Relaxed surfaces of InTe (Fm-3m)

Miller indices refer to the conventional cell with roughly a = 6.2 Å. A slab's termination, or an adsorbate's site, needn't be the most stable one. Unless it was free, the lattice is the bulk crystal's, which may come from another functional.

A (531) slab (30 In and 30 Te atoms), relaxed in r2SCAN+rVV10:
60
Lattice="7.5814 0 0 2.5271 14.9508 0 0 0 30.0351" pbc="T T F"
Te 2.078 9.805 7.135
In 6.144 4.082 7.545
Te 5.235 12.906 7.949
Te 3.458 5.603 8.228
In 7.479 11.192 8.23
In 10.038 14.901 8.492
In 8.769 7.505 8.841
Te 4.806 1.665 9.11
Te 6.034 8.928 9.271
In 3.685 10.822 9.455
In 2.492 3.435 9.935
Te 7.375 4.997 10.314
Te 8.866 12.583 10.338
In 6.197 14.193 10.534
In 4.804 6.622 10.733
Te 1.154 0.973 11.224
Te 2.423 8.475 11.39
In 6.16 2.607 11.615
In 7.437 10.115 11.886
Te 4.983 11.924 12.33
Te 3.712 4.398 12.472
In 1.183 6.175 12.933
In 2.569 13.705 13.02
Te 5.06 0.415 13.398
Te 6.219 7.806 13.512
In 2.51 2.087 14.019
In 3.79 9.625 13.997
Te 7.529 3.818 14.464
Te 8.861 11.337 14.495
In 6.291 13.025 14.835
In 5.081 5.557 15.2
Te 2.511 7.245 15.54
Te 3.843 14.764 15.571
In 6.335 1.544 16.016
In 7.582 8.956 16.038
Te 5.154 10.776 16.523
Te 3.785 3.216 16.637
In 1.221 4.876 17.015
In 2.608 12.407 17.102
Te 7.66 14.183 17.563
Te 6.389 6.658 17.705
In 3.935 8.467 18.149
In 2.685 1.024 18.42
Te 8.95 10.106 18.645
Te 7.691 2.658 18.812
In 6.568 11.959 19.302
In 5.175 4.388 19.502
Te 2.506 5.999 19.697
Te 3.997 13.585 19.721
In 6.353 0.196 20.1
In 7.687 7.76 20.58
Te 5.339 9.653 20.764
Te 4.039 1.966 20.925
In 2.603 11.077 21.194
In 1.334 3.681 21.543
In 3.893 7.39 21.805
Te 7.914 12.978 21.807
Te 6.137 5.675 22.086
In 5.228 14.499 22.49
Te 1.713 8.776 22.9

A (310) slab (30 In and 30 Te atoms), relaxed in r2SCAN+rVV10:
60
Lattice="6.1902 0 0 0 19.5752 0 0 0 29.0214" pbc="T T F"
Te 3.095 0.413 7.076
In 0 0.417 7.353
Te 0 12.966 7.88
Te 0 3.334 8.02
In 3.095 13.071 8.109
In 3.095 3.096 8.305
Te 3.095 6.084 8.958
Te 3.095 15.973 8.959
In 0 15.701 9.103
In 0 5.973 9.328
Te 0 8.924 9.885
In 3.095 18.829 9.877
Te 0 18.798 10.117
In 3.095 8.79 10.219
In 0 11.898 10.686
Te 3.095 11.797 10.928
In 0 2.093 11.1
Te 3.095 2.11 11.113
In 3.095 14.825 11.893
Te 0 14.73 11.984
Te 0 5.017 12.123
In 3.095 5.008 12.077
In 0 8.005 12.828
Te 3.095 17.71 13.006
Te 3.095 7.901 13.062
In 0 17.65 13.112
In 3.095 10.854 13.888
Te 0 10.782 13.985
Te 0 1.008 14.065
In 3.095 0.988 14.109
In 0 13.693 14.912
Te 3.095 3.9 15.036
Te 3.095 13.673 14.956
In 0 3.828 15.133
In 3.095 16.606 15.91
Te 0 6.781 15.959
Te 0 16.547 16.016
In 3.095 6.677 16.194
In 0 9.673 16.944
Te 3.095 9.664 16.898
Te 3.095 19.526 17.037
In 0 19.432 17.128
Te 0 12.571 17.909
In 3.095 12.589 17.922
Te 0 2.885 18.093
In 3.095 2.784 18.336
In 0 5.891 18.802
Te 3.095 15.459 18.905
Te 3.095 5.758 19.136
In 0 15.427 19.145
In 3.095 8.708 19.694
In 3.095 18.556 19.918
Te 0 8.598 20.064
Te 0 18.284 20.062
In 0 11.585 20.717
In 0 1.61 20.912
Te 3.095 11.348 21.001
Te 3.095 1.715 21.141
In 3.095 14.264 21.668
Te 0 14.268 21.945

A (511) slab (26 In and 26 Te atoms), relaxed in r2SCAN+rVV10:
52
Lattice="4.3771 0 0 0 22.7443 0 0 0 29.827" pbc="T T F"
Te 0 1.332 7.14
In 0 14.475 7.537
In 2.189 3.063 7.993
Te 2.189 16.619 8.148
Te 0 5.296 8.279
In 0 18.663 8.899
In 2.189 7.266 9.101
Te 0 9.383 9.33
Te 2.189 20.968 9.435
In 0 0.19 9.827
In 2.189 11.393 10.168
Te 0 13.614 10.599
Te 2.189 2.236 10.83
In 2.189 15.717 11.072
In 0 4.358 11.282
Te 0 17.831 11.857
Te 2.189 6.409 11.96
In 2.189 19.961 12.317
In 0 8.556 12.455
Te 2.189 10.613 13.091
Te 0 22.02 13.089
In 0 12.757 13.614
In 2.189 1.301 13.875
Te 2.189 14.796 14.31
Te 0 3.377 14.358
In 0 16.867 14.787
In 2.189 5.456 15.04
Te 0 7.527 15.517
Te 2.189 18.946 15.469
In 0 21.022 15.952
In 2.189 9.566 16.213
Te 2.189 0.303 16.738
Te 0 11.711 16.736
In 2.189 13.768 17.372
In 0 2.362 17.51
Te 0 15.914 17.867
Te 2.189 4.492 17.97
In 2.189 17.965 18.545
In 0 6.606 18.755
Te 0 20.087 18.997
Te 2.189 8.709 19.228
In 0 10.93 19.659
In 2.189 22.133 20
Te 0 1.355 20.392
Te 2.189 12.94 20.497
In 0 15.057 20.726
In 2.189 3.661 20.928
Te 2.189 17.027 21.548
Te 0 5.704 21.679
In 0 19.26 21.834
In 2.189 7.848 22.29
Te 2.189 20.991 22.687

A (310) slab (15 In and 15 Te atoms), relaxed in r2SCAN+rVV10:
30
Lattice="6.1902 0 0 0 9.7876 0 0 0 28.0426" pbc="T T F"
Te 3.095 0.302 7.005
In 0 0.343 7.211
Te 0 3.247 7.98
In 3.095 3.02 8.216
Te 3.095 6.053 8.985
In 0 5.928 9.273
In 3.095 8.937 9.807
Te 0 8.91 10.017
Te 3.095 2.022 11.046
In 0 2.068 10.992
In 3.095 5.012 11.992
Te 0 4.961 12.082
In 0 7.911 12.999
Te 3.095 7.894 13.024
Te 0 0.979 14.021
In 3.095 0.979 14.021
In 0 3.834 15.044
Te 3.095 3.851 15.018
Te 0 6.785 15.96
In 3.095 6.733 16.051
Te 3.095 9.723 16.997
In 0 9.677 17.051
Te 0 2.835 18.026
In 3.095 2.808 18.235
In 0 5.818 18.769
Te 3.095 5.692 19.057
In 3.095 8.725 19.827
Te 0 8.499 20.062
In 0 1.614 20.831
Te 3.095 1.656 21.037

A (511) slab (13 In and 13 Te atoms), relaxed in r2SCAN+rVV10 with the first 10 atoms held:
26
Lattice="4.3771 0 0 -2.1886 11.3721 0 0 0 29.2313" pbc="T T F"
Te 2.189 6.318 11.935
In 0 8.424 12.531
Te 2.189 10.53 13.127
In 2.189 1.264 13.722
Te 0 3.37 14.318
In 2.189 5.475 14.913
Te 0 7.581 15.509
In 2.189 9.687 16.105
Te 2.189 0.421 16.7
In 0 2.527 17.296
Te 0 1.202 7.082
In 2.189 2.934 7.908
Te 0 5.199 8.213
In 2.189 7.169 9.043
Te 0 9.317 9.479
In 0 0.033 9.804
Te 2.189 2.087 10.74
In 0 4.237 11.177
Te 2.189 4.626 17.907
In 0 6.715 18.662
Te 2.189 8.817 19.214
In 0 11.006 19.583
Te 0 1.517 20.438
In 2.189 3.702 20.758
Te 0 5.711 21.569
In 2.189 7.861 22.242

A (210) slab (11 In and 11 Te atoms), relaxed in r2SCAN+rVV10:
22
Lattice="6.1902 0 0 -3.0951 6.9209 0 0 0 28.1817" pbc="T T F"
Te 3.095 4.304 7.036
In 0 4.371 7.284
Te 3.095 0.216 8.5
In 3.095 6.882 8.573
In 3.095 2.953 9.709
Te 0 2.928 9.958
In 0 5.665 11.249
Te 3.095 5.615 11.33
In 0 1.422 12.75
Te 3.095 1.448 12.703
Te 0 4.153 14.091
In 3.095 4.153 14.091
In 0 6.883 15.432
Te 3.095 6.857 15.479
In 0 2.64 16.933
Te 3.095 2.69 16.852
Te 0 5.377 18.223
In 3.095 5.352 18.473
In 3.095 1.423 19.609
Te 0 1.168 19.682
In 0 3.934 20.897
Te 3.095 4.001 21.146

A (331) slab (22 In and 22 Te atoms), relaxed in r2SCAN+rVV10:
44
Lattice="4.3771 0 0 0 19.0795 0 0 0 29.9615" pbc="T T F"
Te 0 2.676 7.309
In 2.189 9.357 7.734
Te 0 16.419 8.416
In 0 0.156 8.527
Te 2.189 6.344 8.735
In 0 12.923 8.894
In 2.189 3.415 9.206
Te 0 9.836 9.944
Te 2.189 0.524 10.365
In 2.189 16.531 10.512
In 0 6.872 10.649
Te 2.189 13.53 11.095
Te 0 3.947 11.558
In 2.189 10.501 12.05
In 0 1.036 12.543
Te 0 17.058 12.808
Te 2.189 7.479 12.891
In 0 14.008 13.264
In 2.189 4.515 13.616
Te 0 11.038 14.227
Te 2.189 1.555 14.515
In 0 8.033 14.981
In 2.189 17.573 14.981
Te 2.189 14.512 15.447
Te 0 5.029 15.734
In 2.189 11.552 16.345
In 0 2.059 16.697
Te 2.189 8.588 17.07
Te 0 18.089 17.153
In 0 15.031 17.418
In 2.189 5.566 17.911
Te 0 12.12 18.403
Te 2.189 2.537 18.866
In 0 9.195 19.312
In 2.189 18.615 19.45
Te 2.189 15.543 19.597
Te 0 6.231 20.017
In 2.189 12.652 20.755
In 0 3.144 21.068
Te 2.189 9.723 21.226
In 0 15.911 21.434
Te 0 18.727 21.546
In 2.189 6.71 22.228
Te 0 13.391 22.653

A (531) slab (15 In and 15 Te atoms), relaxed in r2SCAN+rVV10 with the first 12 atoms held:
30
Lattice="7.5814 0 0 -1.2636 7.4754 0 0 0 29.5119" pbc="T T F"
In 3.791 5.767 11.879
Te 2.527 2.99 12.402
In 1.264 0.214 12.925
Te 6.318 4.912 13.448
In 5.054 2.136 13.971
Te 2.527 6.835 14.494
In 1.264 4.058 15.018
Te 0 1.281 15.541
In 5.054 5.98 16.064
Te 3.791 3.204 16.587
In 2.527 0.427 17.11
Te 0 5.126 17.633
Te 4.698 0.476 7.041
Te 1.346 2.976 8.078
In 2.658 5.517 8.147
In 7.434 0.016 8.447
Te 5.119 4.563 9.321
In 3.76 1.86 9.488
Te 1.289 6.621 10.434
In 0.1 3.756 10.731
Te 6.341 1.016 11.275
In 6.202 2.385 18.322
Te 3.709 7.093 18.72
In 2.428 4.322 19.399
Te 1.218 1.523 19.715
In 6.39 6.132 20.164
Te 4.955 3.606 20.787
In 3.781 0.602 21.508
Te 1.054 5.284 21.834
In -0.154 2.477 22.406
